Relaxed structures: Fm-3m BaO(100) on Fm-3m KCl(100)

5 cells of BaO(100) on 4 of KCl(100), with [031] along [011]; the film is strained by +1.2% and +1.2% in the plane and −0.5% along its normal. The learned potential PET-MAD placed the film on the substrate, for up to three pairs of terminations. DFT then relaxed up to 6 Å on each side of the interface, with the rest of the substrate held and the rest of the film rigid, and the same atoms of each slab alone.

The interface (35 Ba, 24 Cl, 24 K and 35 O atoms), relaxed in r2SCAN+rVV10:
118
Lattice="8.8252 0 0 0 8.8252 0 0 0 50.4" pbc="T T F"
Cl 4.41 0.002 7.584
Cl 8.823 0.002 7.584
K 2.205 2.208 7.61
K 6.618 2.208 7.61
Cl 4.41 4.414 7.584
Cl 8.823 4.414 7.584
K 2.205 6.621 7.61
K 6.618 6.621 7.61
K 0.007 0.005 10.702
K 4.42 0.005 10.702
Cl 2.209 2.209 10.703
Cl 6.621 2.209 10.703
K 0.007 4.418 10.702
K 4.42 4.418 10.702
Cl 2.209 6.622 10.703
Cl 6.621 6.622 10.703
Cl 0 0 13.827
Cl 4.413 0 13.827
K 2.206 2.206 13.827
K 6.619 2.206 13.827
Cl 0 4.413 13.827
Cl 4.413 4.413 13.827
K 2.206 6.619 13.827
K 6.619 6.619 13.827
K 0 0 16.947
K 4.413 0 16.947
Cl 2.206 2.206 16.947
Cl 6.619 2.206 16.947
K 0 4.413 16.947
K 4.413 4.413 16.947
Cl 2.206 6.619 16.947
Cl 6.619 6.619 16.947
K 2.2 2.199 20.009
K 6.607 2.199 20.086
Cl 4.397 4.399 20.095
Cl 8.818 4.398 20.079
K 2.203 6.605 20.086
K 6.603 6.605 20.072
Cl 4.401 8.822 20.081
Cl 8.821 8.815 20.068
Cl 2.193 2.181 23.068
K 0.099 8.756 23.147
K 4.455 0.103 23.193
Cl 6.616 2.196 23.234
K 8.766 4.283 23.181
K 4.274 4.442 23.243
Cl 2.187 6.594 23.233
Cl 6.586 6.614 23.158
Ba 2.306 2.11 26.339
Ba 7.518 0.324 26.418
Ba 5.947 3.876 26.399
O 3.366 4.704 26.448
Ba 0.568 5.74 26.41
Ba 4.107 7.319 26.405
O 4.878 1.073 26.472
O 8.562 3.186 26.474
O 1.263 8.388 26.493
O 6.745 6.535 26.63
O 7.584 0.377 29.023
O 5.875 3.843 29.022
O 0.597 5.67 29.028
O 4.06 7.378 29.018
Ba 4.939 1.226 29.078
O 2.318 2.12 29.076
Ba 8.526 3.001 29.077
Ba 3.214 4.732 29.072
Ba 6.738 6.516 29.138
Ba 1.437 8.318 29.083
Ba 7.617 0.349 31.845
O 4.969 1.231 31.845
Ba 2.322 2.114 31.845
O 8.499 2.996 31.845
Ba 5.852 3.879 31.845
O 3.204 4.761 31.845
Ba 0.557 5.644 31.845
O 6.734 6.526 31.845
Ba 4.087 7.409 31.845
O 1.439 8.291 31.845
O 7.617 0.349 34.589
Ba 4.969 1.231 34.589
O 2.322 2.114 34.589
Ba 8.499 2.996 34.589
O 5.852 3.879 34.589
Ba 3.204 4.761 34.589
O 0.557 5.644 34.589
Ba 6.734 6.526 34.589
O 4.087 7.409 34.589
Ba 1.439 8.291 34.589
Ba 7.617 0.349 37.333
O 4.969 1.231 37.333
Ba 2.322 2.114 37.333
O 8.499 2.996 37.333
Ba 5.852 3.879 37.333
O 3.204 4.761 37.333
Ba 0.557 5.644 37.333
O 6.734 6.526 37.333
Ba 4.087 7.409 37.333
O 1.439 8.291 37.333
O 7.603 0.349 40.149
Ba 4.972 1.234 40.092
O 2.308 2.114 40.149
Ba 8.502 2.999 40.092
O 5.838 3.879 40.149
Ba 3.207 4.764 40.092
O 0.543 5.644 40.149
Ba 6.737 6.529 40.092
O 4.073 7.409 40.149
Ba 1.442 8.295 40.092
O 4.963 1.217 42.668
O 8.493 2.982 42.668
O 3.198 4.747 42.668
O 6.728 6.512 42.668
O 1.433 8.277 42.668
Ba 7.615 0.345 42.794
Ba 2.32 2.11 42.794
Ba 5.85 3.875 42.794
Ba 0.555 5.64 42.794
Ba 4.085 7.405 42.794

The strained slab of Fm-3m BaO(100) alone (35 Ba and 35 O atoms), relaxed in r2SCAN+rVV10:
70
Lattice="8.8252 0 0 0 8.8252 0 0 0 30.24" pbc="T T F"
Ba 7.606 0.326 6.923
Ba 2.309 2.087 6.925
Ba 5.84 3.853 6.923
Ba 0.546 5.615 6.923
Ba 4.076 7.383 6.924
O 8.501 2.996 7.05
O 4.974 1.235 7.051
O 3.203 4.766 7.051
O 6.736 6.527 7.051
O 1.443 8.297 7.052
O 5.846 3.869 9.549
O 0.552 5.634 9.549
O 4.085 7.4 9.549
O 7.614 0.339 9.55
Ba 4.963 1.219 9.624
O 2.317 2.106 9.55
Ba 8.492 2.987 9.625
Ba 3.198 4.751 9.624
Ba 6.727 6.515 9.623
Ba 1.43 8.281 9.624
Ba 7.619 0.35 12.382
O 4.972 1.232 12.382
Ba 2.324 2.115 12.382
O 8.502 2.997 12.382
Ba 5.854 3.88 12.382
O 3.207 4.762 12.382
Ba 0.559 5.645 12.382
O 6.737 6.527 12.382
Ba 4.089 7.41 12.382
O 1.442 8.292 12.382
O 7.619 0.35 15.126
Ba 4.972 1.232 15.126
O 2.324 2.115 15.126
Ba 8.502 2.997 15.126
O 5.854 3.88 15.126
Ba 3.207 4.762 15.126
O 0.559 5.645 15.126
Ba 6.737 6.527 15.126
O 4.089 7.41 15.126
Ba 1.442 8.292 15.126
Ba 7.619 0.35 17.87
O 4.972 1.232 17.87
Ba 2.324 2.115 17.87
O 8.502 2.997 17.87
Ba 5.854 3.88 17.87
O 3.207 4.762 17.87
Ba 0.559 5.645 17.87
O 6.737 6.527 17.87
Ba 4.089 7.41 17.87
O 1.442 8.292 17.87
Ba 4.974 1.236 20.628
Ba 8.504 3.001 20.628
Ba 3.209 4.766 20.628
Ba 6.739 6.53 20.628
Ba 1.444 8.296 20.628
O 7.605 0.35 20.685
O 2.31 2.115 20.685
O 5.84 3.88 20.685
O 0.545 5.645 20.685
O 4.075 7.41 20.685
O 4.966 1.218 23.204
O 8.496 2.983 23.204
O 3.201 4.748 23.204
O 6.731 6.513 23.204
O 1.436 8.278 23.204
Ba 7.617 0.346 23.331
Ba 2.322 2.111 23.331
Ba 5.852 3.876 23.331
Ba 0.557 5.641 23.331
Ba 4.087 7.406 23.331
